Relaxed structures: Fm-3m RbF(100) on Cmc21 Rb2Se3(010)

4 cells of RbF(100) on 1 of Rb2Se3(010), with [01-1] along [100]; the film is strained by −0.3% and −1.2% in the plane and +0.6% along its normal. The learned potential PET-MAD placed the film on the substrate, for up to three pairs of terminations. DFT then relaxed up to 6 Å on each side of the interface, with the rest of the substrate held and the rest of the film rigid, and the same atoms of each slab alone.

The interface (28 F, 48 Rb and 30 Se atoms), relaxed in r2SCAN+rVV10:
106
Lattice="7.8077 0 0 0 7.8804 0 0 0 57.6" pbc="T T F"
Rb 3.898 7.725 6.52
Rb 7.802 2.422 6.604
Se 1.888 5.146 7.255
Se 5.915 5.154 7.252
Se 0.001 6.529 7.725
Se 3.9 2.616 8.591
Se 2.006 1.231 9.096
Se 5.792 1.229 9.103
Rb 3.905 6.131 9.887
Rb 7.804 3.982 10.086
Rb 0 0 11.758
Rb 3.904 2.221 11.977
Se 2.034 5.165 12.683
Se 5.774 5.165 12.683
Se 3.904 6.556 13.212
Se 0 2.616 14.028
Se 1.87 1.224 14.557
Se 5.938 1.224 14.557
Rb 0 6.161 15.263
Rb 3.904 3.94 15.482
Rb 3.904 0 17.167
Rb 0 2.221 17.386
Se 1.87 5.165 18.092
Se 5.938 5.165 18.092
Se 0 6.556 18.62
Se 3.904 2.616 19.437
Se 2.034 1.224 19.966
Se 5.774 1.224 19.966
Rb 3.904 6.161 20.672
Rb 0 3.94 20.891
Rb 0 0 22.576
Rb 3.904 2.221 22.795
Se 2.034 5.165 23.501
Se 5.774 5.165 23.501
Se 3.904 6.556 24.03
Se 0 2.616 24.846
Se 1.87 1.224 25.375
Se 5.938 1.224 25.375
Rb 0 6.161 26.081
Rb 3.904 3.94 26.3
Rb 3.909 0.075 28.055
Rb 0.004 2.166 28.215
Se 1.881 5.176 28.884
Se 5.939 5.175 28.888
Se 0.006 6.579 29.409
Se 3.912 2.51 30.517
Se 1.997 1.14 30.931
Se 5.826 1.143 30.932
Rb 3.912 6.12 31.434
Rb 0.014 3.92 31.468
F 0.024 4.981 33.992
F 3.927 5.194 34.033
Rb 2.105 2.993 34.159
Rb 5.747 2.992 34.162
Rb 1.871 7.158 34.194
Rb 5.985 7.158 34.187
F 0.022 1.269 34.435
F 3.927 1.006 34.467
Rb 0.032 5.048 36.927
Rb 3.936 5.131 36.937
F 2.026 3.143 36.991
F 5.846 3.143 36.993
F 1.94 7.04 37.002
F 5.932 7.04 36.999
Rb 3.936 1.119 37.097
Rb 0.032 1.187 37.079
F 0.04 1.159 39.816
F 3.943 1.159 39.816
Rb 1.992 3.13 39.816
Rb 5.895 3.13 39.816
F 0.04 5.1 39.816
F 3.943 5.1 39.816
Rb 1.992 7.07 39.816
Rb 5.895 7.07 39.816
Rb 0.04 1.159 42.627
Rb 3.943 1.159 42.627
F 1.992 3.13 42.627
F 5.895 3.13 42.627
Rb 0.04 5.1 42.627
Rb 3.943 5.1 42.627
F 1.992 7.07 42.627
F 5.895 7.07 42.627
F 0.04 1.159 45.437
F 3.943 1.159 45.437
Rb 1.992 3.13 45.437
Rb 5.895 3.13 45.437
F 0.04 5.1 45.437
F 3.943 5.1 45.437
Rb 1.992 7.07 45.437
Rb 5.895 7.07 45.437
Rb 0.048 1.168 48.241
Rb 3.952 1.168 48.241
Rb 0.048 5.108 48.241
Rb 3.952 5.108 48.241
F 1.995 3.137 48.275
F 5.899 3.137 48.275
F 1.995 7.077 48.275
F 5.899 7.077 48.275
F 0.039 1.16 51.005
F 3.943 1.16 51.005
F 0.039 5.101 51.005
F 3.943 5.101 51.005
Rb 1.991 3.131 51.062
Rb 5.895 3.131 51.062
Rb 1.991 7.072 51.062
Rb 5.895 7.072 51.062

The strained slab of Fm-3m RbF(100) alone (28 F and 28 Rb atoms), relaxed in r2SCAN+rVV10:
56
Lattice="7.8077 0 0 0 7.8804 0 0 0 30.24" pbc="T T F"
F 0.044 1.167 6.741
F 3.948 1.167 6.741
Rb 1.996 3.137 6.684
Rb 5.9 3.137 6.684
F 0.044 5.107 6.741
F 3.948 5.107 6.741
Rb 1.996 7.077 6.684
Rb 5.9 7.077 6.684
Rb 0.044 1.167 9.507
Rb 3.948 1.167 9.507
F 1.996 3.138 9.477
F 5.899 3.138 9.477
Rb 0.044 5.107 9.507
Rb 3.948 5.107 9.507
F 1.996 7.078 9.477
F 5.899 7.078 9.477
F 0.045 1.166 12.311
F 3.949 1.166 12.311
Rb 1.997 3.136 12.311
Rb 5.901 3.136 12.311
F 0.045 5.106 12.311
F 3.949 5.106 12.311
Rb 1.997 7.076 12.311
Rb 5.901 7.076 12.311
Rb 0.045 1.166 15.121
Rb 3.949 1.166 15.121
F 1.997 3.136 15.121
F 5.901 3.136 15.121
Rb 0.045 5.106 15.121
Rb 3.949 5.106 15.121
F 1.997 7.076 15.121
F 5.901 7.076 15.121
F 0.045 1.166 17.931
F 3.949 1.166 17.931
Rb 1.997 3.136 17.931
Rb 5.901 3.136 17.931
F 0.045 5.106 17.931
F 3.949 5.106 17.931
Rb 1.997 7.076 17.931
Rb 5.901 7.076 17.931
Rb 0.053 1.174 20.736
Rb 3.957 1.174 20.736
Rb 0.053 5.114 20.736
Rb 3.957 5.114 20.736
F 2 3.143 20.769
F 5.904 3.143 20.769
F 2 7.083 20.769
F 5.904 7.083 20.769
F 0.044 1.167 23.499
F 3.948 1.167 23.499
F 0.044 5.107 23.499
F 3.948 5.107 23.499
Rb 1.997 3.138 23.556
Rb 5.901 3.138 23.556
Rb 1.997 7.078 23.556
Rb 5.901 7.078 23.556
